Relaxed point defects in PtTe2Cs2 (Immm)

Each is one defect in a periodic cell, named by the atoms that it adds and removes. Nearby atoms may have rearranged, and its site needn't be the most stable one. Unless it was free, the lattice is the bulk crystal's, which may come from another functional.

One Te vacancy (Cs20Pt10Te19, charge +2), relaxed in r2SCAN+rVV10:
49
Lattice="5.5919 4.154 10.08 -11.1837 0 8.064 -5.5919 -12.4619 2.016" pbc="T T T"
Te -5.555 -5.928 4.032
Cs -2.206 -4.127 4.041
Te -5.572 -2.469 4.032
Pt -0.11 -0.238 4.097
Te -0.045 1.629 5.92
Cs -7.829 -0.036 6.019
Cs -7.852 -8.209 6.087
Cs -3.303 -8.21 6.074
Pt -5.585 -4.199 6.052
Cs -3.475 0.002 6.076
Te -0.116 -1.73 6.186
Pt -11.174 -8.234 8.049
Cs -8.938 -4.175 8.005
Te -5.615 -5.912 8.087
Cs -2.298 -4.246 8.135
Te -5.603 -2.465 8.06
Pt -0.039 0.042 8.091
Cs -14.516 -8.223 10.045
Te -11.192 -9.962 10.062
Cs -3.489 -8.361 10.057
Cs -7.826 -8.32 10.123
Te -11.153 -6.527 10.081
Pt -5.586 -4.176 10.089
Te -10.881 -1.656 10.067
Te -0.004 -1.716 10.054
Cs -3.351 0.035 10.057
Cs 3.374 0.018 10.095
Cs -7.665 0.09 10.05
Te 0.018 1.737 10.128
Te -0.046 -6.65 10.2
Pt -11.178 -8.254 12.094
Te -5.538 -5.879 12.128
Cs -8.903 -4.176 12.117
Cs -2.257 -4.064 12.103
Te -5.59 -2.416 12.068
Pt 0.029 -0.038 12.102
Te -11.156 -9.975 14.12
Cs -7.771 -8.282 14.136
Cs -3.249 -8.313 14.133
Te -11.134 -6.523 14.113
Pt -5.58 -4.116 14.11
Cs -7.88 -0.109 14.057
Cs -3.319 -0.03 14.06
Te -5.704 2.433 16.002
Pt -11.214 -8.256 16.115
Te -5.535 -5.839 16.132
Te -5.62 -2.371 16.102
Cs -8.908 -4.231 16.156
Pt -5.688 3.949 18.074

One Te vacancy (Cs20Pt10Te19, charge -2), loosely relaxed in r2SCAN+rVV10:
49
Lattice="5.5919 4.154 10.08 -11.1837 0 8.064 -5.5919 -12.4619 2.016" pbc="T T T"
Cs -2.179 -4 3.996
Te -5.508 -5.947 4.089
Te -5.59 -2.419 4.097
Pt -0.015 -0.121 4.178
Cs -3.272 -0.075 6.022
Te -0.011 1.74 6.041
Cs -7.803 -8.318 6.101
Pt -5.6 -4.189 6.094
Cs -7.916 -0.059 6.08
Cs -3.321 -8.307 6.154
Te -0.029 -1.882 6.341
Pt -11.162 -8.322 8.042
Cs -9.029 -3.983 8.035
Te -5.68 -5.92 8.113
Cs -2.285 -4.318 8.081
Te -5.601 -2.425 8.088
Pt 0.007 0.075 8.113
Te -11.195 -10.071 10.028
Te -11.175 -6.527 9.996
Cs -3.326 0.026 10.03
Cs 3.398 0.157 10.029
Cs -3.297 -8.429 10.144
Cs -14.525 -8.268 10.066
Te -0.016 -6.574 10.123
Pt -5.613 -4.163 10.09
Te 0.034 -1.71 10.11
Te -11.177 -1.613 10.087
Cs -8.063 0.235 10.069
Cs -7.844 -8.341 10.152
Te 0.011 1.775 10.19
Pt -11.196 -8.301 12.007
Te -5.584 -5.898 12.095
Cs -2.207 -4.123 12.075
Cs -8.995 -4.029 12.072
Te -5.594 -2.407 12.062
Pt 0.03 -0.028 12.173
Te -11.184 -6.523 14.008
Cs -7.949 -0.146 14.028
Cs -3.294 -0.109 14.034
Te -11.179 -10.005 14.062
Cs -3.108 -8.132 14.112
Pt -5.553 -4.151 14.095
Cs -7.846 -8.294 14.177
Te -5.604 2.27 15.819
Pt -11.191 -8.221 16.088
Te -5.521 -5.915 16.121
Te -5.582 -2.42 16.125
Cs -8.898 -4.302 16.153
Pt -5.589 3.999 17.987

One Te vacancy (Cs20Pt10Te19, charge +1, atomic moments summing to 0.5 μB), relaxed in r2SCAN+rVV10:
49
Lattice="5.5919 4.154 10.08 -11.1837 0 8.064 -5.5919 -12.4619 2.016" pbc="T T T"
Te -5.571 -5.922 4.023
Cs -2.224 -4.15 4.037
Te -5.576 -2.459 4.008
Pt -0.01 -0.103 4.037
Te -0.036 1.723 5.936
Pt -5.592 -4.183 6.041
Cs -7.811 -0.009 6.021
Cs -3.333 -8.254 6.07
Cs -7.859 -8.226 6.078
Te -0.023 -1.73 6.071
Cs -3.408 -0.008 6.061
Pt -0.011 0.015 8.021
Pt -11.182 -8.285 8.071
Te -5.604 -5.893 8.079
Cs -8.951 -4.163 8.05
Cs -2.263 -4.206 8.087
Te -5.604 -2.444 8.051
Pt -11.182 -0.127 8.064
Te 0.004 -1.722 10.021
Te -11.205 -10.011 10.096
Cs -7.819 -8.32 10.108
Cs -3.411 -8.342 10.073
Cs -14.519 -8.237 10.05
Te -11.161 -6.562 10.091
Pt -5.579 -4.157 10.083
Te -11.127 -1.761 10.092
Cs -3.371 0.015 10.065
Cs 3.368 0.018 10.095
Cs -7.838 0.058 10.077
Te 0.01 1.718 10.076
Te -0.02 -6.594 10.21
Pt -11.188 -8.283 12.118
Te -5.533 -5.878 12.112
Cs -8.907 -4.19 12.107
Cs -2.241 -4.07 12.082
Te -5.6 -2.407 12.078
Pt 0.008 -0.04 12.073
Te -11.178 -10.001 14.147
Cs -7.792 -8.287 14.111
Cs -3.251 -8.294 14.122
Te -11.166 -6.551 14.139
Pt -5.573 -4.129 14.111
Cs -7.85 -0.043 14.098
Cs -3.337 -0.026 14.093
Te -5.548 -5.863 16.129
Cs -8.927 -4.224 16.139
Te -5.628 -2.402 16.127
Te -5.604 2.431 16.096
Pt -11.195 -8.281 16.169

One Te vacancy (Cs20Pt10Te19, charge -1, atomic moments summing to 0.7 μB), relaxed in r2SCAN+rVV10:
49
Lattice="5.5919 4.154 10.08 -11.1837 0 8.064 -5.5919 -12.4619 2.016" pbc="T T T"
Cs -2.181 -4.043 4.009
Te -5.511 -5.921 4.077
Te -5.582 -2.418 4.051
Pt -0.005 -0.033 4.117
Cs -7.785 -8.373 6.04
Cs -3.312 -0.055 6.04
Cs -3.354 -8.382 6.095
Pt -5.594 -4.161 6.076
Cs -7.89 -0.029 6.059
Te -0.025 1.754 6.062
Te -0.015 -1.827 6.228
Pt -11.169 -8.31 8.038
Cs -9.011 -4.049 8.028
Te -5.664 -5.903 8.082
Cs -2.276 -4.243 8.11
Te -5.628 -2.422 8.082
Pt 0.002 0.031 8.108
Te -11.196 -10.047 10.048
Te -11.211 -6.563 10.035
Cs -3.345 0.003 10.033
Cs 3.385 0.12 10.038
Cs -14.568 -8.371 10.105
Cs -3.316 -8.387 10.121
Cs -7.832 -8.333 10.139
Te -0.022 -6.569 10.105
Pt -5.604 -4.17 10.081
Te 0.031 -1.727 10.11
Te -11.137 -1.599 10.094
Cs -8.04 0.225 10.075
Te -0.009 1.749 10.164
Pt -11.201 -8.299 12.054
Te -5.562 -5.892 12.102
Cs -2.179 -4.195 12.144
Cs -8.969 -4.076 12.085
Te -5.573 -2.422 12.062
Pt 0.024 -0.028 12.139
Cs -7.913 -0.081 14.033
Cs -3.313 -0.059 14.028
Te -11.168 -10.015 14.066
Cs -3.128 -8.144 14.12
Te -11.208 -6.547 14.057
Pt -5.563 -4.153 14.1
Cs -7.824 -8.275 14.164
Te -5.593 2.31 15.931
Pt -11.187 -8.275 16.093
Te -5.527 -5.899 16.117
Te -5.57 -2.423 16.109
Cs -8.922 -4.256 16.163
Pt -5.584 4.077 18.057

One Cs vacancy (Cs19Pt10Te20, charge -1), relaxed in r2SCAN+rVV10:
49
Lattice="5.5919 4.154 10.08 -11.1837 0 8.064 -5.5919 -12.4619 2.016" pbc="T T T"
Te -5.659 -10.828 4.025
Te -5.647 -5.805 3.985
Te -5.629 -2.342 4.04
Pt -0.017 -0.081 4.036
Cs -2.262 -4.213 4.051
Cs -3.297 -8.313 5.545
Cs -7.803 -8.286 6.021
Pt -5.619 -4.103 6.021
Cs -3.342 0.004 6.036
Te 0.013 1.717 5.98
Te 0.021 -1.769 6.106
Cs -7.871 0.079 6.079
Te -5.558 -5.874 7.999
Pt -11.122 -8.291 8.057
Cs -8.937 -4.184 8.091
Cs -2.231 -4.157 8.1
Te -5.612 -2.395 8.057
Pt -0.024 0.033 8.054
Cs -3.379 -8.351 9.919
Cs -7.794 -8.264 10.036
Pt -5.564 -4.16 10.048
Te -0.03 1.796 10.031
Te -11.188 -9.989 10.088
Te -0.077 -6.659 10.138
Te -11.194 -6.586 10.094
Te -11.191 -1.836 10.116
Te -0.074 -1.653 10.109
Cs 3.313 -0.071 10.116
Cs -3.382 0.04 10.066
Cs -7.865 0.057 10.053
Pt 5.524 4.041 10.102
Pt -11.115 -8.29 12.124
Te -5.515 -5.886 12.066
Cs -2.131 -4.151 12.111
Te -5.562 -2.433 12.062
Pt -0.072 0.108 12.085
Cs -8.913 -4.194 12.241
Te -11.154 -10.052 14.122
Cs -3.367 -8.367 14.057
Cs -7.822 -8.265 14.096
Pt -5.553 -4.155 14.091
Cs -7.837 -0.022 14.088
Cs -3.375 0.02 14.106
Te -11.149 -6.582 14.193
Te -5.54 -5.881 16.114
Te -5.577 -2.416 16.099
Te -5.613 2.339 16.142
Pt -11.203 -8.361 16.165
Cs -8.899 -4.174 16.635

One Pt vacancy (Cs20Pt9Te20, charge -2), relaxed in r2SCAN+rVV10:
49
Lattice="5.5919 4.154 10.08 -11.1837 0 8.064 -5.5919 -12.4619 2.016" pbc="T T T"
Te -5.586 -5.869 4.064
Cs -2.244 -4.233 4.071
Te -5.6 -2.38 4.085
Pt -0.019 0.023 4.159
Te -5.575 -10.537 4.298
Cs -3.366 0.01 6.019
Cs -7.843 -8.245 6.131
Pt -5.637 -4.135 6.078
Te -0.047 -1.72 6.132
Cs -8.035 0.015 6.057
Te -0.03 1.764 6.148
Cs -3.305 -8.234 6.159
Pt -11.204 -8.355 8.004
Cs -9.07 -4.054 8.039
Cs -2.305 -4.04 8.044
Te -5.644 -5.877 8.087
Te -5.701 -2.392 8.082
Pt 0 0.02 8.146
Te -0.041 -6.397 9.787
Te -11.208 -10.094 10.015
Te -11.245 -6.597 9.988
Cs -3.32 -0.022 10.019
Cs -14.613 -8.437 10.093
Cs -7.863 -8.287 10.137
Cs -3.2 -8.328 10.102
Pt -5.592 -4.153 10.079
Cs -7.984 0.018 10.054
Cs 3.429 0.128 10.064
Te 0.025 1.785 10.141
Te 0.061 -1.711 10.169
Te -11.143 -1.912 10.369
Pt -11.183 -8.328 12.01
Te -5.483 -5.915 12.075
Cs -8.878 -4.268 12.113
Cs -2.112 -4.254 12.119
Te -5.538 -2.43 12.071
Pt 0.021 0.047 12.153
Te -11.152 -10.072 14.008
Te -11.137 -6.588 14.025
Cs -7.878 -0.075 13.998
Cs -3.339 -0.064 14.026
Cs -7.817 -8.319 14.137
Cs -3.149 -8.323 14.1
Pt -5.546 -4.172 14.08
Te -5.609 2.227 15.858
Pt -11.167 -8.332 15.997
Te -5.583 -5.929 16.072
Cs -8.939 -4.076 16.087
Te -5.596 -2.439 16.094

One Pt vacancy (Cs20Pt9Te20, charge -1, atomic moments summing to 0.6 μB), relaxed in r2SCAN+rVV10:
49
Lattice="5.5919 4.154 10.08 -11.1837 0 8.064 -5.5919 -12.4619 2.016" pbc="T T T"
Te -5.587 -5.87 4.03
Te -5.585 -2.401 4.046
Pt -0.016 0.032 4.008
Cs -2.235 -4.275 4.088
Te -5.583 -10.504 4.216
Te -0.053 -1.707 6.019
Cs -7.992 0.023 6.048
Cs -3.398 0.02 6.041
Te -0.023 1.748 6.049
Cs -7.847 -8.231 6.103
Cs -3.313 -8.221 6.117
Pt -5.62 -4.144 6.053
Cs -2.297 -4.003 8.025
Pt -11.197 -8.342 8.057
Te -5.606 -5.877 8.076
Cs -9.021 -4.139 8.061
Te -5.699 -2.405 8.068
Pt -0.012 0.012 8.055
Te -0.035 -6.349 9.832
Te -11.207 -10.068 10.082
Cs -14.58 -8.348 10.062
Cs -7.833 -8.306 10.103
Cs -3.227 -8.322 10.078
Te -11.203 -6.6 10.062
Pt -5.592 -4.154 10.079
Te 0.02 -1.709 10.095
Cs -7.957 0.013 10.079
Cs -3.349 -0.002 10.054
Cs 3.396 0.039 10.095
Te 0.024 1.76 10.074
Te -11.148 -1.959 10.326
Pt -11.172 -8.32 12.102
Te -5.484 -5.903 12.088
Cs -8.885 -4.306 12.132
Cs -2.162 -4.169 12.096
Te -5.577 -2.43 12.082
Pt 0.014 0.033 12.1
Cs -7.871 -0.087 14.039
Te -11.16 -10.056 14.108
Cs -7.785 -8.327 14.115
Cs -3.191 -8.331 14.109
Te -11.13 -6.602 14.138
Pt -5.563 -4.164 14.104
Cs -3.336 -0.077 14.054
Te -5.6 2.196 15.941
Pt -11.167 -8.34 16.149
Te -5.598 -5.908 16.11
Cs -8.949 -4.034 16.069
Te -5.597 -2.439 16.127

One interstitial Te atom (Cs20Pt10Te21, charge -2), relaxed in r2SCAN+rVV10:
51
Lattice="5.5919 4.154 10.08 -11.1837 0 8.064 -5.5919 -12.4619 2.016" pbc="T T T"
Te -5.543 -10.518 4.045
Te -5.764 -5.936 4.075
Te -5.821 -2.398 4.056
Pt 0.072 0.295 4.158
Cs -2.647 -4.141 4.647
Cs -3.314 0.072 5.945
Te -0.02 -1.668 6.04
Cs -3.329 -8.351 6.091
Pt -5.736 -4.154 6.051
Cs -7.889 -8.407 6.156
Pt -11.145 -8.626 7.91
Cs -13.461 -12.351 8.04
Te -5.517 -5.91 8.025
Cs -8.856 -4.177 7.962
Te -5.575 -2.384 8.026
Pt -0.131 0.007 8.097
Cs -2.251 -4.045 8.209
Te -5.513 -10.563 8.286
Cs 3.022 0.027 9.432
Te -11.08 -7.015 10.014
Te 0.017 -6.375 9.953
Pt -5.528 -4.169 10.032
Cs -7.707 0.117 10.045
Te -11.08 -10.226 10.054
Cs -7.741 -8.298 10.138
Cs -14.492 -8.196 10.058
Cs -3.249 -8.183 10.114
Te -11.657 -4.134 10.109
Te -0.091 -1.75 10.136
Te -10.99 -1.278 10.114
Cs -3.402 -0.026 10.136
Te -0.116 1.726 10.144
Pt 0.067 -8.02 12.034
Cs 2.332 3.957 12.043
Pt -11.158 -8.561 12.148
Te -5.512 -5.918 12.059
Cs -2.236 -4.179 12.144
Te -5.544 -2.434 12.053
Cs -8.811 -4.207 12.208
Pt -0.146 -0.012 12.158
Te -5.609 2.303 12.255
Cs -7.881 -0.112 13.919
Cs -7.962 -8.382 14.049
Te -11.224 -6.628 14.022
Pt -5.56 -4.191 14.066
Cs -3.485 -0.064 14.182
Te -5.609 -6.107 15.873
Pt -11.182 -8.264 16.133
Cs -8.929 -4.174 16.061
Te -5.63 -2.523 16.119
Te -5.557 2.527 16.199

One interstitial Te atom (Cs20Pt10Te21, charge -1, atomic moments summing to 0.7 μB), relaxed in r2SCAN+rVV10:
51
Lattice="5.5919 4.154 10.08 -11.1837 0 8.064 -5.5919 -12.4619 2.016" pbc="T T T"
Te -5.529 -10.55 4.044
Te -5.832 -2.406 4.048
Te -5.79 -5.92 4.07
Pt 0.059 0.223 4.118
Cs -2.665 -4.139 4.666
Te -0.041 -1.676 6.034
Cs -3.35 0.032 5.966
Cs -7.875 0.078 6.044
Cs -7.898 -8.372 6.14
Cs -3.354 -8.337 6.088
Pt -5.746 -4.151 6.058
Pt -11.154 -8.541 7.948
Cs -8.837 -4.176 7.939
Te -5.525 -5.908 8.032
Te -5.566 -2.403 8.05
Pt -0.145 0.003 8.096
Te -5.539 -10.622 8.223
Cs -2.243 -4.066 8.215
Cs 3.007 0.029 9.39
Te -10.953 -6.95 10.039
Te 0.018 -6.41 9.991
Pt -5.522 -4.185 10.049
Cs -7.657 0.139 10.033
Te -11.077 -10.183 10.051
Cs -7.685 -8.342 10.124
Cs -3.288 -8.214 10.094
Cs -14.438 -8.149 10.073
Te -11.684 -4.131 10.093
Te -0.095 -1.747 10.13
Te -10.91 -1.339 10.093
Cs -3.404 -0.02 10.134
Te -0.112 1.722 10.143
Pt -11.163 -8.511 12.136
Pt 0.047 -8.071 12.052
Te -5.497 -5.929 12.075
Te -5.535 -2.447 12.054
Pt -0.146 -0.015 12.146
Cs 2.355 3.957 12.07
Cs -8.799 -4.218 12.201
Cs -2.229 -4.185 12.15
Te -5.626 2.348 12.238
Cs -7.88 -0.122 13.892
Te -11.243 -6.614 14.04
Cs -7.939 -8.339 14.056
Pt -5.568 -4.189 14.071
Cs -3.498 -0.052 14.168
Te -5.627 -6.048 15.941
Pt -11.195 -8.254 16.137
Cs -8.969 -4.175 16.07
Te -5.654 -2.508 16.114
Te -5.58 2.522 16.179

One interstitial Cs atom (Cs21Pt10Te20, charge +1), relaxed in r2SCAN+rVV10:
51
Lattice="5.5919 4.154 10.08 -11.1837 0 8.064 -5.5919 -12.4619 2.016" pbc="T T T"
Cs -2.797 -6.354 3.769
Cs -2.465 -2.956 4.004
Te -5.949 -2.394 4.029
Te -5.453 -10.677 4.059
Te -6.169 -5.844 4.119
Pt 0.085 0.032 4.069
Pt -5.669 -4.105 6.04
Te 0.091 -1.7 6.104
Cs -7.891 -0.063 6.081
Cs -3.382 0.09 6.053
Cs -7.833 -8.405 6.159
Te -0.036 1.65 6.186
Cs -3.306 -8.698 6.423
Pt -11.085 -8.386 8.046
Te -5.404 -5.877 8
Cs -8.798 -4.166 7.981
Te -5.41 -2.396 8.049
Cs -2.108 -4.095 8.058
Pt 0.176 -0.071 8.192
Cs -14.371 -9.009 9.607
Te -10.948 -6.62 10.002
Te -0.153 -6.62 9.964
Pt -5.497 -4.161 10.035
Te -10.999 -1.632 10.044
Te -10.952 -10.091 10.097
Cs -7.655 -8.323 10.114
Cs -3.14 -0.094 10.144
Cs -7.667 -0.038 10.055
Cs -3.419 -8.308 10.164
Te 0.276 -1.81 10.24
Te 0.244 1.674 10.196
Pt -11.061 -8.323 12.057
Pt 0.038 -8.222 12.078
Te -5.603 -5.878 12.053
Cs -8.955 -4.177 12.051
Cs -2.23 -4.193 12.064
Te -5.59 -2.464 12.073
Pt -0.064 -0.035 12.189
Te -11.109 -10.072 14.033
Cs -7.802 -8.283 14.024
Cs -3.279 -8.081 14.06
Te -11.141 -6.611 14.102
Pt -5.601 -4.193 14.091
Cs -7.775 -0.033 14.126
Cs -3.69 0.073 14.126
Cs -8.933 -4.125 16
Pt -11.205 -8.384 16.086
Te -5.657 -5.935 16.109
Te -5.57 -2.493 16.125
Te -5.666 2.45 16.167
Cs -7.618 -0.041 18.186

One interstitial Pt atom (Cs20Pt11Te20, charge +2), relaxed in r2SCAN+rVV10:
51
Lattice="5.5919 4.154 10.08 -11.1837 0 8.064 -5.5919 -12.4619 2.016" pbc="T T T"
Te -0.865 -1.678 2.051
Te -5.331 -2.432 3.946
Te -5.585 -10.738 4.049
Te -5.598 -5.9 4.03
Pt -0.21 -0.024 4.025
Cs -2.106 -4.528 4.265
Cs -3.35 0.041 5.931
Pt -5.463 -4.125 5.984
Cs -7.794 -0.052 5.993
Te 0.121 1.69 6.039
Cs -7.796 -8.348 6.115
Cs -3.287 -8.343 6.054
Te -0.067 -1.72 6.06
Te -5.586 -5.824 8.019
Te -5.531 -2.361 7.967
Pt -11.174 -8.266 8.081
Cs -8.953 -4.168 8.128
Cs -2.217 -4.209 8.128
Pt 0.138 -0.013 8.081
Pt -5.648 -4.054 9.998
Cs -7.946 -0.087 10.048
Cs -3.335 0.035 10.02
Te -11.194 -10.034 10.086
Cs -7.766 -8.416 10.066
Cs -14.504 -8.32 10.094
Cs -3.315 -8.313 10.089
Te 0.084 -6.665 10.143
Te -11.042 -6.62 10.146
Te -0.032 -1.76 10.074
Te 0.305 1.688 10.109
Pt 5.395 4.101 10.149
Te -5.81 -5.8 11.944
Pt -11.119 -8.347 12.147
Cs -9.065 -4.066 12.1
Cs -2.295 -4.12 12.086
Te -5.633 -2.389 12.066
Pt 0.11 -0.061 12.081
Pt 2.171 1.805 12.109
Te -5.534 2.369 12.126
Cs -3.484 -7.437 14.019
Cs -7.73 -8.325 14.071
Pt -5.642 -4.169 14.057
Cs -7.766 -0.027 14.135
Cs -3.313 0.062 14.128
Te -11.059 -6.68 14.225
Cs -8.976 -4.107 16.125
Te -5.456 -2.461 16.059
Pt -11.108 -8.416 16.207
Te -5.744 -5.815 16.169
Te -5.611 2.345 16.236
Cs -7.692 -0.442 18.024

One interstitial Pt atom (Cs20Pt11Te20, charge +1, atomic moments summing to 0.8 μB), relaxed in r2SCAN+rVV10:
51
Lattice="5.5919 4.154 10.08 -11.1837 0 8.064 -5.5919 -12.4619 2.016" pbc="T T T"
Te -0.81 -1.692 2.055
Te -5.362 -2.433 3.942
Te -5.599 -5.923 4.034
Pt -0.185 -0.012 4.029
Te -5.58 -10.727 4.052
Cs -2.125 -4.522 4.256
Cs -3.335 0.026 5.901
Pt -5.483 -4.133 5.988
Cs -7.798 -0.044 5.981
Cs -7.792 -8.343 6.117
Cs -3.283 -8.34 6.067
Te -0.056 -1.725 6.059
Te 0.108 1.706 6.052
Te -5.585 -5.833 8.031
Te -5.542 -2.36 7.965
Pt -11.172 -8.274 8.078
Cs -8.958 -4.168 8.134
Cs -2.215 -4.2 8.111
Pt 0.117 -0.01 8.083
Pt -5.653 -4.051 10.003
Cs -7.961 -0.087 10.044
Cs -3.312 0.029 10.012
Te -11.185 -10.044 10.081
Cs -7.769 -8.413 10.069
Cs -14.503 -8.326 10.09
Cs -3.304 -8.337 10.117
Te -11.069 -6.617 10.143
Te 0.078 -6.647 10.127
Te -0.035 -1.77 10.07
Te 0.273 1.698 10.124
Pt 5.41 4.118 10.147
Te -5.812 -5.797 11.952
Pt -11.112 -8.358 12.143
Cs -9.083 -4.062 12.1
Cs -2.292 -4.119 12.077
Te -5.629 -2.379 12.067
Pt 0.101 -0.069 12.083
Pt 2.203 1.829 12.127
Te -5.527 2.349 12.124
Cs -3.464 -7.454 14.009
Cs -7.733 -8.334 14.068
Pt -5.647 -4.161 14.059
Cs -7.775 -0.011 14.142
Cs -3.295 0.058 14.135
Te -11.058 -6.681 14.215
Cs -8.977 -4.112 16.119
Te -5.471 -2.455 16.067
Pt -11.104 -8.42 16.202
Te -5.73 -5.824 16.159
Te -5.598 2.346 16.24
Cs -7.717 -0.416 18.033

Te in place of one Cs atom (Cs19Pt10Te21, charge +1), loosely relaxed in r2SCAN+rVV10:
50
Lattice="5.5919 4.154 10.08 -11.1837 0 8.064 -5.5919 -12.4619 2.016" pbc="T T T"
Te -5.713 -10.876 4.018
Te -5.621 -5.784 3.968
Te -5.554 -2.373 3.982
Pt -0.029 -0.083 4.017
Cs -2.246 -4.257 4.107
Cs -3.299 -8.289 5.536
Cs -7.916 -0.259 5.93
Te -0.031 1.732 5.938
Cs -7.778 -8.223 6.003
Pt -5.601 -4.088 6
Cs -3.406 0.01 6.026
Te -0.028 -1.728 6.084
Te -5.55 -5.836 7.992
Te -5.584 -2.398 8.046
Pt -0.091 0.062 8.019
Pt -11.084 -8.151 8.097
Cs -8.93 -4.154 8.05
Cs -2.237 -4.147 8.111
Cs -3.452 -8.354 9.89
Te -14.16 -9.828 10.029
Cs -7.773 -8.21 10.032
Te -0.132 -1.634 10.049
Cs -3.457 0.078 10.033
Te -0.083 1.786 10.014
Te -11.326 -9.782 10.121
Te -11.085 -6.437 10.135
Pt -5.543 -4.136 10.052
Te -11.276 -1.867 10.116
Pt 5.407 4.013 10.112
Te -0.148 -6.712 10.165
Cs -7.88 -0.249 10.187
Cs 3.26 -0.126 10.154
Pt -0.077 0.088 12.047
Pt -11.061 -8.157 12.147
Te -5.465 -5.855 12.069
Cs -2.08 -4.11 12.113
Te -5.478 -2.45 12.102
Cs -8.861 -4.132 12.28
Cs -3.433 -8.343 14.041
Te -11.135 -9.965 14.103
Cs -7.735 -8.171 14.11
Pt -5.504 -4.157 14.126
Cs -7.853 -0.006 14.097
Cs -3.362 0.061 14.067
Te -11.076 -6.527 14.262
Te -5.554 -2.369 16.081
Te -5.717 2.314 16.148
Pt -11.19 -8.35 16.184
Te -5.535 -5.806 16.214
Cs -8.919 -4.153 16.593

Te in place of one Cs atom (Cs19Pt10Te21, charge -1), loosely relaxed in r2SCAN+rVV10:
50
Lattice="5.5919 4.154 10.08 -11.1837 0 8.064 -5.5919 -12.4619 2.016" pbc="T T T"
Te -5.617 -5.804 4.001
Te -5.557 -2.357 3.996
Te -5.774 -10.88 4.096
Cs -2.232 -4.269 4.102
Pt -0.109 -0.138 4.07
Cs -3.306 -8.402 5.464
Cs -7.996 -0.245 5.894
Cs -7.769 -8.263 6.04
Pt -5.62 -4.073 6.013
Cs -3.345 0.024 6.01
Te -0.014 1.702 5.976
Te -0.014 -1.804 6.145
Te -5.571 -5.837 7.989
Pt -10.987 -8.156 8.08
Cs -8.953 -4.119 8.081
Te -5.619 -2.361 8.063
Pt -0.074 0.025 8.061
Cs -2.24 -4.178 8.158
Te -14.029 -9.682 9.722
Cs -3.452 -8.357 9.918
Cs -7.709 -8.226 10.022
Te -0.062 1.783 10.036
Te -11.237 -9.777 10.115
Te -10.969 -6.437 10.132
Pt -5.561 -4.131 10.05
Te -11.283 -1.879 10.14
Te -0.13 -1.683 10.089
Cs -7.985 0.05 10.065
Cs -3.425 0.064 10.073
Pt 5.395 4.012 10.145
Te -0.175 -6.665 10.213
Cs 3.255 -0.189 10.179
Te -5.497 -5.854 12.066
Te -5.547 -2.406 12.069
Pt -0.066 0.071 12.071
Pt -11.005 -8.174 12.154
Cs -2.101 -4.159 12.173
Cs -8.9 -4.118 12.24
Cs -3.441 -8.381 14.021
Te -11.106 -9.981 14.128
Cs -7.739 -8.187 14.074
Pt -5.522 -4.124 14.102
Cs -7.88 -0.022 14.086
Cs -3.366 0.067 14.113
Te -11.112 -6.535 14.262
Te -5.524 -2.354 16.078
Pt -11.213 -8.335 16.21
Te -5.505 -5.801 16.173
Te -5.758 2.321 16.163
Cs -8.937 -4.16 16.473

Te in place of one Cs atom (Cs19Pt10Te21, charge -3), relaxed in r2SCAN+rVV10:
50
Lattice="5.5919 4.154 10.08 -11.1837 0 8.064 -5.5919 -12.4619 2.016" pbc="T T T"
Te -3.939 -8.309 2.033
Te -5.608 -10.875 4.031
Te -5.589 -5.743 4.03
Cs -2.251 -4.347 4.023
Te -5.659 -2.296 4.028
Pt -0.1 -0.148 4.043
Cs -3.327 -8.356 5.602
Cs -7.754 -8.25 5.961
Pt -5.677 -3.999 6.037
Cs -3.31 -0.026 6.025
Te -0.027 -1.822 6.181
Te -5.634 -10.7 7.912
Te -5.567 -5.822 7.984
Pt -0.084 0.097 8.04
Pt -11.002 -8.284 8.056
Cs -2.211 -4.164 8.147
Cs -8.899 -4.137 8.066
Te -5.603 -2.296 8.132
Cs -13.466 -12.23 8.165
Cs -3.404 -8.369 9.88
Cs -7.685 -8.307 9.993
Cs -7.9 0.2 9.988
Te 0.002 1.82 10.037
Te -10.952 -9.996 10.068
Te -0.058 -6.737 10.08
Te -10.961 -6.576 10.094
Pt -5.582 -4.133 10.059
Te -11.214 -1.874 10.118
Te 0.017 -1.625 10.083
Cs -3.314 0.032 10.066
Pt 5.52 4.005 10.089
Cs 3.359 -0.249 10.194
Te -5.541 2.319 12.02
Pt -11.029 -8.306 12.099
Te -5.548 -5.886 12.059
Cs -2.102 -4.135 12.094
Te -5.616 -2.415 12.078
Pt -0.041 0.126 12.087
Cs -8.975 -4.183 12.291
Cs -3.359 -8.361 14.042
Cs -7.852 -8.265 14.097
Pt -5.552 -4.157 14.091
Cs -7.904 0.004 14.095
Cs -3.381 0.042 14.083
Te -11.193 -6.628 14.2
Pt -11.285 -8.472 16.133
Te -5.487 -5.882 16.114
Te -5.543 -2.408 16.09
Te -5.645 2.283 16.14
Cs -8.907 -4.187 16.601
